Relaxed surfaces of Lu2Ni2I (P63/mmc)

Miller indices refer to the conventional cell with roughly a = 3.9 Å, c = 16.4 Å. A slab's termination, or an adsorbate's site, needn't be the most stable one. Unless it was free, the lattice is the bulk crystal's, which may come from another functional.

A (0001) slab (2 I, 4 Lu and 4 Ni atoms), relaxed in r2SCAN with the first 4 atoms held:
10
Lattice="3.9547 0 0 -1.9773 3.4248 0 0 0 29.1661" pbc="T T F"
Ni 1.977 1.142 11.656
Ni 0 2.283 11.766
Lu 0 0 13.364
I 1.977 1.142 15.802
I 0 2.283 7.841
Lu 0 0 9.939
Lu 0 0 18.195
Ni 1.977 1.142 19.897
Ni 0 2.283 19.856
Lu 0 0 21.428

A (11-22) slab (12 I, 24 Lu and 24 Ni atoms), relaxed in r2SCAN:
60
Lattice="6.8497 0 0 0 16.8353 0 0 0 27.5486" pbc="T T F"
Lu 0.03 14.192 7.965
Ni 2.268 15.729 8.053
Ni 4.585 15.769 8.073
I 1.866 3.085 8.454
Lu 0.031 0.506 8.647
I 1.177 11.374 8.66
Lu 3.368 13.777 9.622
Lu 0.103 5.423 9.71
Ni 4.684 7.011 9.818
Ni 2.371 7.114 9.872
Ni 5.645 15.331 10.011
Ni 1.168 15.44 10.048
Lu 3.41 0.129 10.299
Lu 0.071 8.628 10.385
I 5.516 2.613 10.716
I 4.628 10.994 10.764
Lu 3.47 5.043 11.351
Lu 6.817 13.317 11.549
Ni 1.236 6.568 11.762
Ni 5.722 6.677 11.804
Ni 2.289 14.86 11.943
Ni 4.529 14.988 11.965
Lu 3.483 8.221 12.09
Lu 6.847 16.513 12.321
I 2.153 2.133 12.732
I 1.195 10.553 12.799
Lu 0.022 4.549 13.327
Lu 3.453 12.862 13.465
Ni 4.56 6.088 13.674
Ni 2.319 6.195 13.727
Ni 5.744 14.413 13.822
Ni 1.135 14.52 13.875
Lu 0.029 7.746 14.084
Lu 3.447 16.06 14.222
I 4.619 10.055 14.749
I 5.577 1.64 14.817
Lu 3.422 4.095 15.228
Lu 0.058 12.387 15.458
Ni 1.104 5.62 15.584
Ni 5.714 5.748 15.606
Ni 2.297 13.932 15.744
Ni 4.661 14.04 15.786
Lu 3.392 7.292 16
Lu 0.045 15.565 16.198
I 2.091 1.159 16.832
I 1.203 9.615 16.785
Lu 6.835 3.644 17.25
Lu 3.496 11.98 17.163
Ni 4.593 5.169 17.5
Ni 2.22 5.277 17.538
Ni 5.795 13.495 17.677
Ni 1.259 13.597 17.73
Lu 3.528 15.185 17.838
Lu 6.792 6.831 17.927
Lu 3.456 3.266 18.901
I 4.602 9.234 18.889
I 5.29 0.688 19.094
Ni 1.16 4.839 19.475
Ni 5.693 4.879 19.495
Lu 3.455 6.416 19.583

A (0001) slab (4 I, 8 Lu and 8 Ni atoms), relaxed in r2SCAN:
20
Lattice="3.9547 0 0 0 6.8497 0 0 0 31.6043" pbc="T T F"
I 1.977 5.659 7.797
Lu 1.977 3.503 10.111
Lu 0 6.782 10.053
Ni 1.977 1.132 11.63
Ni 0 2.273 11.656
Ni 0 4.583 11.718
Ni 1.977 5.731 11.85
Lu 0 0.041 13.377
Lu 1.977 3.398 13.362
I 1.977 1.146 15.797
I 0 4.571 15.807
Lu 1.977 3.466 18.227
Lu 0 6.823 18.242
Ni 0 2.306 19.754
Ni 1.977 1.158 19.886
Ni 1.977 5.698 19.948
Ni 0 4.557 19.974
Lu 0 0.078 21.493
Lu 1.977 3.357 21.551
I 0 2.234 23.807

A (10-13) slab (8 I, 16 Lu and 16 Ni atoms), relaxed in r2SCAN:
40
Lattice="3.9547 0 0 1.9773 19.3224 0 0 0 25.817" pbc="T T F"
Ni 1.975 18.097 7.606
Lu 3.953 16.125 7.792
I 3.958 12.798 8.009
Lu 1.975 10.054 8.244
Ni 3.953 8.352 8.281
I 1.975 3.014 8.663
Ni 1.976 7.524 9.081
Lu 3.954 5.476 9.241
Lu 3.953 18.898 9.418
Ni 1.976 16.889 9.46
Lu 1.977 14.32 10.524
Ni 3.953 16.318 10.538
Lu 3.954 8.344 10.898
Ni 1.977 6.391 11.042
I 1.979 11.09 11.215
I 3.952 1.06 11.673
Ni 3.954 5.669 11.926
Lu 1.977 3.717 11.991
Lu 1.976 17.074 12.291
Ni 3.955 14.988 12.405
Ni 1.977 14.551 13.412
Lu 3.956 12.465 13.526
Lu 1.978 6.5 13.826
Ni 3.955 4.547 13.891
I 3.957 9.157 14.144
I 3.953 18.449 14.602
Ni 1.978 3.826 14.775
Lu 3.955 1.873 14.919
Ni 1.979 13.221 15.279
Lu 3.955 15.219 15.293
Lu 1.979 10.641 16.399
Ni 3.956 12.65 16.357
Lu 3.956 4.741 16.576
Ni 1.979 2.693 16.736
I 1.98 7.202 17.154
Ni 3.956 1.864 17.536
Lu 1.979 0.163 17.573
I 1.974 16.741 17.808
Lu 1.979 13.414 18.025
Ni 3.957 11.442 18.211

A (11-23) slab (12 I, 24 Lu and 24 Ni atoms), relaxed in r2SCAN with the first 23 atoms held:
60
Lattice="6.8497 0 0 3.4248 17.4062 0 0 0 26.5909" pbc="T T F"
Lu 6.85 12.483 11.338
I 2.283 1.151 11.436
Lu 3.425 7.225 11.535
Ni 9.133 13.985 11.883
Ni 4.566 14.088 11.92
Lu 6.85 3.443 12.267
I 7.991 9.517 12.366
Lu 6.85 15.591 12.465
Ni 4.566 4.945 12.812
Ni 2.283 5.048 12.849
Lu 3.425 11.809 13.197
I 5.708 0.477 13.295
Lu 6.85 6.551 13.394
Ni 5.708 13.312 13.742
Ni 7.991 13.414 13.779
Lu 3.425 2.769 14.126
I 4.566 8.843 14.225
Lu 3.425 14.917 14.324
Ni 1.142 4.272 14.671
Ni 5.708 4.374 14.708
Lu 6.85 11.135 15.056
I 5.708 17.209 15.154
Lu 3.425 5.877 15.253
Lu 6.891 13.715 7.861
Ni 9.119 15.234 8.122
Ni 4.588 15.284 8.148
I 7.98 10.832 8.357
Lu 6.817 4.824 8.79
Lu 6.86 16.755 8.908
I 5.54 1.859 9.112
Ni 2.281 6.345 9.124
Ni 4.602 6.338 9.089
Lu 3.377 13.127 9.483
Lu 6.87 7.879 9.828
Ni 5.656 14.618 10.01
Ni 8.025 14.76 10.069
Lu 3.467 4.182 10.406
I 4.583 10.201 10.4
Lu 3.436 16.224 10.519
Ni 1.184 5.647 10.954
Ni 5.679 5.774 11.013
Ni 9.12 12.619 15.588
Ni 4.64 12.736 15.653
Lu 6.819 2.06 16.054
I 8.014 8.141 16.208
Lu 6.896 14.224 16.285
Ni 4.569 3.513 16.491
Ni 2.21 3.651 16.569
Lu 3.442 10.527 16.756
Lu 6.777 5.166 17.097
I 9.131 16.536 17.097
Ni 5.789 11.913 17.43
Ni 8.095 12.054 17.509
Lu 3.327 1.416 17.731
Lu 3.544 13.66 17.794
I 4.565 7.403 18.212
Ni 1.091 3.002 18.405
Ni 5.623 2.986 18.433
Lu 3.44 4.528 18.696
I 5.745 15.723 18.919

A (11-22) slab (12 I, 24 Lu and 24 Ni atoms), relaxed in r2SCAN:
60
Lattice="6.8497 0 0 0 16.8353 0 0 0 26.772" pbc="T T F"
I 2.32 3.89 7.63
Lu 3.461 14.817 8.433
Lu 0.121 6.1 8.454
Ni 4.626 7.705 8.517
Ni 2.312 7.86 8.542
I 5.03 12.004 8.6
Ni 1.101 16.363 8.588
Ni 5.623 16.41 8.567
Lu 3.322 1.154 9.137
Lu -0.001 9.292 9.072
I 5.696 3.398 9.608
Lu 3.465 5.751 10.042
Lu 6.794 14.355 10.061
Ni 1.227 7.296 10.474
Ni 5.697 7.415 10.49
Ni 2.213 15.898 10.481
Ni 4.574 15.991 10.543
Lu 3.449 8.956 10.76
Lu 6.828 0.676 10.872
I 1.35 11.482 11.018
I 2.227 3.01 11.674
Lu 3.397 13.878 12.045
Lu 6.845 5.372 12.097
Ni 4.554 6.916 12.411
Ni 2.316 7.032 12.444
Ni 5.716 15.379 12.412
Ni 1.112 15.478 12.446
Lu 0 8.587 12.727
Lu 3.412 0.203 12.826
I 4.677 11.042 13.097
I 5.597 2.542 13.675
Lu 0.012 13.381 13.946
Lu 3.425 4.997 14.045
Ni 1.109 6.552 14.328
Ni 2.313 14.941 14.326
Ni 5.721 6.668 14.361
Ni 4.558 15.041 14.36
Lu 3.43 8.212 14.675
Lu 0.027 16.541 14.727
I 1.198 10.574 15.098
I 2.075 2.102 15.754
Lu 3.447 12.908 15.9
Lu 6.826 4.628 16.012
Ni 5.7 14.428 16.229
Ni 4.578 6.169 16.282
Ni 2.198 6.288 16.298
Ni 1.211 14.522 16.291
Lu 6.81 7.833 16.73
Lu 3.481 16.065 16.711
I 4.579 10.186 17.164
Lu 0.103 12.43 17.635
Lu 3.425 4.292 17.7
I 5.244 1.58 18.172
Ni 1.113 5.724 18.23
Ni 4.652 14.01 18.205
Ni 2.324 14.056 18.184
Ni 5.648 5.879 18.255
Lu 3.304 7.484 18.318
Lu 6.813 15.602 18.339
I 1.105 9.694 19.142

A (11-20) slab (12 I, 24 Lu and 24 Ni atoms), relaxed in r2SCAN:
60
Lattice="6.8497 0 0 0 16.3643 0 0 0 25.1266" pbc="T T F"
I 5.371 4.091 7.183
I 1.479 12.273 7.183
Ni 1.154 0.082 7.613
Ni 1.154 8.1 7.613
Ni 5.695 8.264 7.613
Ni 5.695 16.282 7.613
Lu 3.486 1.619 7.858
Lu 3.486 6.563 7.858
Lu 3.364 9.801 7.858
Lu 3.364 14.745 7.858
Lu 6.836 1.63 9.535
I 2.137 4.091 9.459
Lu 6.836 6.552 9.535
Lu 0.013 9.812 9.535
I 4.713 12.273 9.459
Lu 0.013 14.734 9.535
Ni 4.612 0.046 9.612
Ni 4.612 8.136 9.612
Ni 2.238 8.229 9.612
Ni 2.238 16.318 9.612
I 5.607 4.091 11.512
I 1.243 12.273 11.512
Ni 1.119 0.063 11.586
Lu 3.433 1.638 11.593
Lu 3.433 6.544 11.593
Ni 1.119 8.119 11.586
Ni 5.731 8.245 11.586
Lu 3.417 9.82 11.593
Lu 3.417 14.726 11.593
Ni 5.731 16.301 11.586
Ni 4.544 0.063 13.541
Lu 0.008 1.638 13.534
Lu 0.008 6.544 13.534
Ni 4.544 8.119 13.541
Ni 2.306 8.245 13.541
Lu 6.842 9.82 13.534
Lu 6.842 14.726 13.534
Ni 2.306 16.301 13.541
I 2.182 4.091 13.615
I 4.668 12.273 13.615
Ni 1.187 0.046 15.515
Ni 1.187 8.136 15.515
Ni 5.663 8.229 15.515
Ni 5.663 16.318 15.515
Lu 3.412 1.63 15.591
Lu 3.412 6.552 15.591
Lu 3.438 9.812 15.591
Lu 3.438 14.734 15.591
I 5.562 4.091 15.668
I 1.288 12.273 15.668
Lu 0.061 1.619 17.269
Lu 0.061 6.563 17.269
Lu 6.788 9.801 17.269
Lu 6.788 14.745 17.269
Ni 4.579 0.082 17.513
Ni 4.579 8.1 17.513
Ni 2.271 8.264 17.513
Ni 2.271 16.282 17.513
I 1.946 4.091 17.944
I 4.904 12.273 17.944

A (11-21) slab (12 I, 24 Lu and 24 Ni atoms), relaxed in r2SCAN with the first 22 atoms held:
60
Lattice="6.8497 0 0 3.4248 16.4833 0 0 0 26.7258" pbc="T T F"
Lu 6.85 1.167 11.254
I 2.283 3.587 11.546
Lu 6.85 6.008 11.839
Ni 4.566 7.594 12.03
Ni 2.283 7.703 12.043
Lu 6.85 9.29 12.235
I 4.566 11.71 12.528
Lu 6.85 14.131 12.82
Ni 9.133 15.717 13.012
Ni 4.566 15.826 13.025
Lu 3.425 0.929 13.217
I 5.708 3.35 13.509
Lu 3.425 5.77 13.802
Ni 7.991 7.357 13.993
Ni 5.708 7.466 14.006
Lu 3.425 9.052 14.198
I 7.991 11.473 14.491
Lu 3.425 13.893 14.783
Ni 5.708 15.48 14.975
Ni 7.991 15.589 14.988
Lu 6.85 0.692 15.18
I 2.283 3.113 15.472
I 2.337 4.135 7.545
Ni 4.65 7.978 8.079
Ni 2.343 8.167 8.101
Lu 6.984 6.377 8.172
I 4.915 12.192 8.165
Lu 6.825 9.641 8.513
Lu 6.755 14.635 9.12
Ni 9.029 16.226 9.07
Ni 4.487 16.329 9.114
Lu 3.348 1.427 9.42
I 5.72 3.761 9.509
Lu 3.476 6.184 9.778
Ni 8.085 7.784 10.048
Ni 5.707 7.897 10.087
Lu 3.472 9.467 10.196
I 8.124 11.959 10.409
Lu 3.392 14.421 10.811
Ni 5.648 15.977 11.035
Ni 8.005 16.112 11.066
Lu 6.837 5.567 15.805
Ni 4.593 7.134 15.954
Ni 2.22 7.262 15.976
Lu 6.832 8.803 16.216
I 4.662 11.239 16.591
Lu 6.837 13.683 16.839
Ni 9.08 15.233 16.933
Ni 4.595 15.363 16.953
Lu 3.445 0.43 17.146
Lu 3.423 5.403 17.497
I 5.541 2.968 17.903
Ni 7.963 6.868 17.929
Lu 3.33 8.602 17.904
Ni 5.656 7.049 17.953
Lu 3.351 13.501 18.518
I 8.258 10.993 18.818
Lu 6.808 0.199 18.879
Ni 5.655 15.103 18.921
Ni 7.978 15.173 18.945

A (20-23) slab (14 I, 28 Lu and 28 Ni atoms), relaxed in r2SCAN:
70
Lattice="3.9547 0 0 1.9773 34.3034 0 0 0 26.4043" pbc="T T F"
I 3.955 11.063 7.452
Ni 1.977 15.22 7.931
Lu 1.977 30.433 8.042
Lu 1.977 8.556 8.203
Ni 1.977 23.509 8.166
Ni 3.955 6.884 8.625
I 1.977 19.189 8.847
Ni 3.955 14.957 8.913
Lu 3.955 21.673 8.899
Ni 3.955 31.771 9.023
Lu 1.977 33.534 8.974
I 1.977 27.408 9.18
Lu 1.977 13.037 9.311
Ni 1.977 6.248 9.578
Lu 3.955 24.822 9.711
I 1.977 1.75 9.779
Lu 3.955 4.335 10.182
Lu 1.977 16.192 10.344
Ni 1.977 23.073 10.342
Ni 1.977 31.438 10.45
I 1.977 10.116 10.911
Ni 3.955 14.174 11.012
Lu 3.955 29.574 11.051
Lu 3.955 7.455 11.177
Ni 3.955 22.619 11.42
Ni 1.977 5.551 11.739
Lu 1.977 20.758 11.994
Lu 3.955 32.69 11.959
Ni 1.977 13.959 12.114
I 3.955 18.145 12.239
Ni 1.977 30.759 12.654
Ni 3.955 5.074 12.762
Lu 3.955 12.004 12.763
I 3.955 26.566 12.852
Lu 1.977 23.89 12.972
Lu 1.977 3.233 13.433
I 3.955 0.557 13.552
Lu 3.955 15.119 13.642
Ni 3.955 22.049 13.642
Ni 3.955 30.667 13.75
I 3.955 8.978 14.166
Ni 1.977 13.164 14.29
Lu 1.977 6.364 14.41
Lu 1.977 28.736 14.446
Ni 1.977 21.571 14.665
Ni 3.955 4.504 14.984
Lu 3.955 19.668 15.227
Ni 3.955 12.948 15.393
Lu 1.977 31.852 15.354
I 1.977 17.007 15.493
Ni 3.955 29.988 15.954
Ni 1.977 4.05 16.063
Lu 1.977 10.931 16.061
Lu 3.955 22.788 16.222
I 1.977 25.372 16.625
Lu 3.955 2.301 16.693
Ni 1.977 20.875 16.827
Lu 1.977 14.086 17.093
I 3.955 34.019 17.224
Lu 3.955 27.893 17.431
Ni 1.977 29.656 17.381
Lu 3.955 5.45 17.506
Ni 3.955 12.166 17.492
I 1.977 7.934 17.557
Ni 3.955 20.239 17.78
Ni 1.977 3.614 18.239
Lu 1.977 18.567 18.201
Lu 3.955 30.993 18.362
Ni 1.977 11.903 18.473
I 3.955 16.06 18.952
